Relaxed structures: Fm-3m MgO(100) on Pnma CaH2(001)

7 cells of MgO(100) on 3 of CaH2(001), with [01-3] along [1-10]; the film is strained by +3.8% and −1.7% in the plane and −0.3% along its normal. The learned potential PET-MAD placed the film on the substrate, for up to three pairs of terminations. DFT then relaxed up to 6 Å on each side of the interface, with the rest of the substrate held and the rest of the film rigid, and the same atoms of each slab alone.

The interface (36 Ca, 72 H, 63 Mg and 63 O atoms), relaxed in r2SCAN+rVV10:
234
Lattice="3.5428 5.8846 0 -7.0857 5.8846 0 0 0 51.2" pbc="T T F"
H -0.889 3.159 6.846
H -4.431 9.043 6.846
H -0.889 9.043 6.846
Ca -2.656 4.405 7.333
Ca 0.887 4.405 7.333
H -6.203 6.64 7.305
H -2.66 6.64 7.305
H 0.883 6.64 7.305
Ca -2.656 10.289 7.333
H -4.429 5.096 8.465
H -0.886 5.096 8.465
H 2.657 5.096 8.465
Ca -0.887 1.442 8.574
Ca -4.43 7.327 8.574
Ca -0.887 7.327 8.574
H -2.66 3.072 9.172
H 0.883 3.072 9.172
H -2.66 8.957 9.172
H -6.199 6.021 10.085
H -2.656 6.021 10.085
H 0.887 6.021 10.085
Ca -4.429 4.358 10.541
Ca -0.886 4.358 10.541
Ca -4.429 10.243 10.541
H -0.886 2.085 10.781
H -4.428 7.969 10.781
H -0.886 7.969 10.781
H -2.657 3.787 11.736
H 0.886 3.787 11.736
H -2.657 9.672 11.736
Ca 0.886 1.533 12.008
Ca -2.657 7.417 12.008
Ca 0.886 7.417 12.008
H -4.428 5.726 12.437
H -0.886 5.726 12.437
H 2.657 5.726 12.437
H -0.886 2.784 13.441
H -4.428 8.668 13.441
H -0.886 8.669 13.441
Ca -2.657 4.475 13.871
Ca 0.886 4.475 13.871
Ca -2.657 10.36 13.871
H -6.2 6.73 14.143
H -2.657 6.73 14.143
H 0.886 6.73 14.143
H -4.428 5.039 15.117
H -0.886 5.04 15.117
H 2.657 5.04 15.117
Ca -0.886 1.41 15.389
Ca -4.428 7.294 15.389
Ca -0.886 7.294 15.389
H -2.657 3.101 15.819
H 0.886 3.101 15.819
H -2.657 8.985 15.819
H -6.2 6.043 16.823
H -2.657 6.043 16.823
H 0.886 6.043 16.823
Ca -4.428 4.352 17.252
Ca -0.886 4.352 17.252
Ca -4.428 10.237 17.252
H -0.886 2.097 17.525
H -4.428 7.982 17.525
H -0.886 7.982 17.525
H -2.657 3.787 18.499
H 0.886 3.787 18.499
H -2.657 9.672 18.499
Ca 0.886 1.533 18.771
Ca -2.657 7.417 18.771
Ca 0.886 7.417 18.771
H -4.428 5.726 19.2
H -0.886 5.726 19.2
H 2.657 5.726 19.2
H -0.886 2.784 20.205
H -4.428 8.668 20.205
H -0.886 8.669 20.205
Ca -2.657 4.475 20.634
Ca 0.886 4.475 20.634
Ca -2.657 10.36 20.634
H -6.194 6.728 20.869
H -2.65 6.72 20.878
H 0.872 6.737 20.877
H 2.657 5.019 21.848
H -4.412 5.018 21.867
H -0.891 4.995 21.873
Ca -0.882 1.391 22.077
Ca -4.42 7.286 22.08
Ca -0.901 7.275 22.114
H 0.917 3.101 22.571
H -2.655 8.978 22.575
H -2.694 3.058 22.669
H -6.184 5.97 23.391
H 0.893 6.019 23.393
H -2.621 6.004 23.495
Ca -0.813 4.318 24.043
Ca -4.418 4.391 24.04
Ca 2.621 4.353 24.014
H -0.833 2.146 24.152
H -4.389 7.985 24.174
H -0.977 8.079 24.262
Ca 0.862 7.444 25.213
Ca -6.18 7.174 25.289
H 1.054 3.517 25.432
H -2.629 3.794 25.439
Ca -2.697 7.35 25.379
H -2.731 9.896 25.393
H -0.596 5.85 25.59
H 2.565 6.17 25.64
H -4.325 5.981 25.67
Mg -2.586 3.754 27.607
Mg -0.103 5.344 27.576
O -6.139 6.682 27.611
O 0.458 7.492 27.57
O -3.571 8.264 27.567
Mg -3.105 10.363 27.563
Mg 1.45 2.969 27.713
O -0.599 3.25 27.688
O -2.119 5.882 27.704
Mg -4.161 6.133 27.711
Mg -1.076 1.089 27.761
O -4.626 4.07 27.769
O 1.957 4.936 27.79
Mg -1.521 7.939 27.904
O -1.077 1.169 29.799
O 1.454 2.835 29.785
Mg -0.582 3.282 29.766
O -2.599 3.689 29.786
Mg -4.62 4.129 29.814
Mg 1.954 4.945 29.799
O -0.076 5.391 29.778
Mg -2.095 5.78 29.789
O -4.128 6.223 29.792
Mg -6.144 6.63 29.78
Mg 0.463 7.472 29.811
O -1.577 7.893 29.848
Mg -3.62 8.315 29.793
O -3.101 10.406 29.781
Mg -1.074 1.171 31.887
Mg 1.447 2.848 31.88
O -0.571 3.273 31.877
Mg -2.594 3.693 31.882
O -4.62 4.116 31.89
O 1.955 4.95 31.882
Mg -0.07 5.371 31.876
O -2.095 5.791 31.884
Mg -4.118 6.217 31.886
O -6.142 6.632 31.881
O 0.445 7.475 31.888
Mg -1.585 7.893 31.897
O -3.613 8.314 31.883
Mg -3.105 10.416 31.878
O -1.079 1.169 33.972
O 1.452 2.851 33.972
Mg -0.573 3.271 33.972
O -2.597 3.692 33.972
Mg -4.622 4.112 33.972
Mg 1.958 4.952 33.972
O -0.066 5.373 33.972
Mg -2.091 5.793 33.972
O -4.115 6.213 33.972
Mg -6.14 6.634 33.972
Mg 0.44 7.474 33.972
O -1.585 7.895 33.972
Mg -3.609 8.315 33.972
O -3.103 10.417 33.972
Mg -1.079 1.169 36.058
Mg 1.452 2.851 36.058
O -0.573 3.271 36.058
Mg -2.597 3.692 36.058
O -4.622 4.112 36.058
O 1.958 4.952 36.058
Mg -0.066 5.373 36.058
O -2.091 5.793 36.058
Mg -4.115 6.213 36.058
O -6.14 6.634 36.058
O 0.44 7.474 36.058
Mg -1.585 7.895 36.058
O -3.609 8.315 36.058
Mg -3.103 10.417 36.058
O -1.079 1.169 38.143
O 1.452 2.851 38.143
Mg -0.573 3.271 38.143
O -2.597 3.692 38.143
Mg -4.622 4.112 38.143
Mg 1.958 4.952 38.143
O -0.066 5.373 38.143
Mg -2.091 5.793 38.143
O -4.115 6.213 38.143
Mg -6.14 6.634 38.143
Mg 0.44 7.474 38.143
O -1.585 7.895 38.143
Mg -3.609 8.315 38.143
O -3.103 10.417 38.143
Mg -1.081 1.167 40.231
Mg 1.45 2.849 40.231
O -0.575 3.27 40.215
Mg -2.599 3.689 40.231
O -4.624 4.111 40.215
O 1.956 4.951 40.215
Mg -0.069 5.371 40.231
O -2.093 5.792 40.215
Mg -4.117 6.211 40.231
O -6.142 6.633 40.215
O 0.438 7.473 40.215
Mg -1.587 7.893 40.231
O -3.611 8.314 40.215
Mg -3.105 10.415 40.231
O -1.082 1.167 42.297
O 1.448 2.848 42.297
Mg -0.576 3.272 42.316
O -2.601 3.689 42.297
Mg -4.625 4.112 42.316
Mg 1.955 4.953 42.316
O -0.07 5.37 42.297
Mg -2.094 5.794 42.316
O -4.119 6.211 42.297
Mg -6.143 6.634 42.316
Mg 0.437 7.475 42.316
O -1.588 7.892 42.297
Mg -3.612 8.316 42.316
O -3.107 10.414 42.297
Mg -1.082 1.167 44.392
Mg 1.449 2.848 44.392
O -0.576 3.268 44.411
Mg -2.6 3.689 44.392
O -4.625 4.109 44.411
O 1.955 4.95 44.411
Mg -0.07 5.37 44.392
O -2.094 5.79 44.411
Mg -4.118 6.211 44.392
O -6.143 6.631 44.411
O 0.437 7.471 44.411
Mg -1.588 7.892 44.392
O -3.612 8.312 44.411
Mg -3.106 10.414 44.392

The strained slab of Fm-3m MgO(100) alone (63 Mg and 63 O atoms), relaxed in r2SCAN+rVV10:
126
Lattice="3.5428 5.8846 0 -7.0857 5.8846 0 0 0 30.24" pbc="T T F"
O -0.562 3.274 6.744
O -4.611 4.115 6.744
O 1.969 4.955 6.744
O -2.08 5.796 6.744
O -6.129 6.637 6.744
O 0.45 7.478 6.744
O -3.598 8.318 6.744
Mg -1.068 1.172 6.786
Mg 1.463 2.854 6.786
Mg -2.586 3.694 6.786
Mg -0.056 5.376 6.786
Mg -4.105 6.216 6.786
Mg -1.574 7.898 6.786
Mg -3.092 10.42 6.786
O -1.068 1.173 8.86
O 1.463 2.854 8.86
Mg -0.562 3.274 8.853
O -2.586 3.695 8.86
Mg -4.611 4.115 8.853
Mg 1.969 4.955 8.853
O -0.055 5.376 8.86
Mg -2.08 5.796 8.853
O -4.104 6.217 8.86
Mg -6.129 6.637 8.853
Mg 0.45 7.478 8.853
O -1.574 7.898 8.86
Mg -3.598 8.318 8.853
O -3.092 10.42 8.86
Mg -1.068 1.173 10.947
Mg 1.463 2.854 10.947
O -0.561 3.274 10.946
Mg -2.586 3.695 10.947
O -4.611 4.115 10.946
O 1.969 4.956 10.946
Mg -0.055 5.376 10.947
O -2.08 5.796 10.946
Mg -4.104 6.217 10.947
O -6.129 6.637 10.946
O 0.451 7.478 10.946
Mg -1.574 7.898 10.947
O -3.598 8.318 10.946
Mg -3.092 10.42 10.947
O -1.067 1.173 13.035
O 1.463 2.854 13.035
Mg -0.561 3.275 13.035
O -2.586 3.695 13.035
Mg -4.61 4.115 13.035
Mg 1.969 4.956 13.035
O -0.055 5.376 13.035
Mg -2.08 5.797 13.035
O -4.104 6.217 13.035
Mg -6.129 6.637 13.035
Mg 0.451 7.478 13.035
O -1.574 7.898 13.035
Mg -3.598 8.319 13.035
O -3.092 10.42 13.035
Mg -1.067 1.173 15.12
Mg 1.463 2.854 15.12
O -0.561 3.275 15.12
Mg -2.586 3.695 15.12
O -4.61 4.115 15.12
O 1.969 4.956 15.12
Mg -0.055 5.376 15.12
O -2.08 5.797 15.12
Mg -4.104 6.217 15.12
O -6.129 6.637 15.12
O 0.451 7.478 15.12
Mg -1.574 7.898 15.12
O -3.598 8.319 15.12
Mg -3.092 10.42 15.12
O -1.067 1.173 17.206
O 1.463 2.854 17.206
Mg -0.561 3.275 17.206
O -2.586 3.695 17.206
Mg -4.61 4.115 17.206
Mg 1.969 4.956 17.206
O -0.055 5.376 17.206
Mg -2.08 5.797 17.206
O -4.104 6.217 17.206
Mg -6.129 6.637 17.206
Mg 0.451 7.478 17.206
O -1.574 7.898 17.206
Mg -3.598 8.319 17.206
O -3.092 10.42 17.206
Mg -1.069 1.171 19.293
Mg 1.461 2.852 19.293
O -0.563 3.273 19.277
Mg -2.588 3.693 19.293
O -4.612 4.114 19.277
O 1.967 4.955 19.277
Mg -0.057 5.374 19.293
O -2.082 5.795 19.277
Mg -4.106 6.215 19.293
O -6.131 6.636 19.277
O 0.449 7.477 19.277
Mg -1.576 7.896 19.293
O -3.6 8.317 19.277
Mg -3.094 10.418 19.293
O -1.071 1.17 21.36
O 1.46 2.852 21.36
Mg -0.564 3.275 21.378
O -2.589 3.692 21.36
Mg -4.613 4.116 21.378
Mg 1.966 4.956 21.378
O -0.059 5.374 21.36
Mg -2.083 5.797 21.378
O -4.108 6.214 21.36
Mg -6.131 6.638 21.378
Mg 0.448 7.478 21.378
O -1.577 7.896 21.36
Mg -3.601 8.319 21.378
O -3.095 10.418 21.36
Mg -1.07 1.17 23.454
Mg 1.46 2.852 23.454
O -0.564 3.272 23.474
Mg -2.589 3.692 23.454
O -4.613 4.112 23.474
O 1.966 4.953 23.474
Mg -0.058 5.374 23.454
O -2.083 5.794 23.474
Mg -4.107 6.214 23.454
O -6.131 6.634 23.474
O 0.448 7.475 23.474
Mg -1.577 7.896 23.454
O -3.601 8.316 23.474
Mg -3.095 10.418 23.454
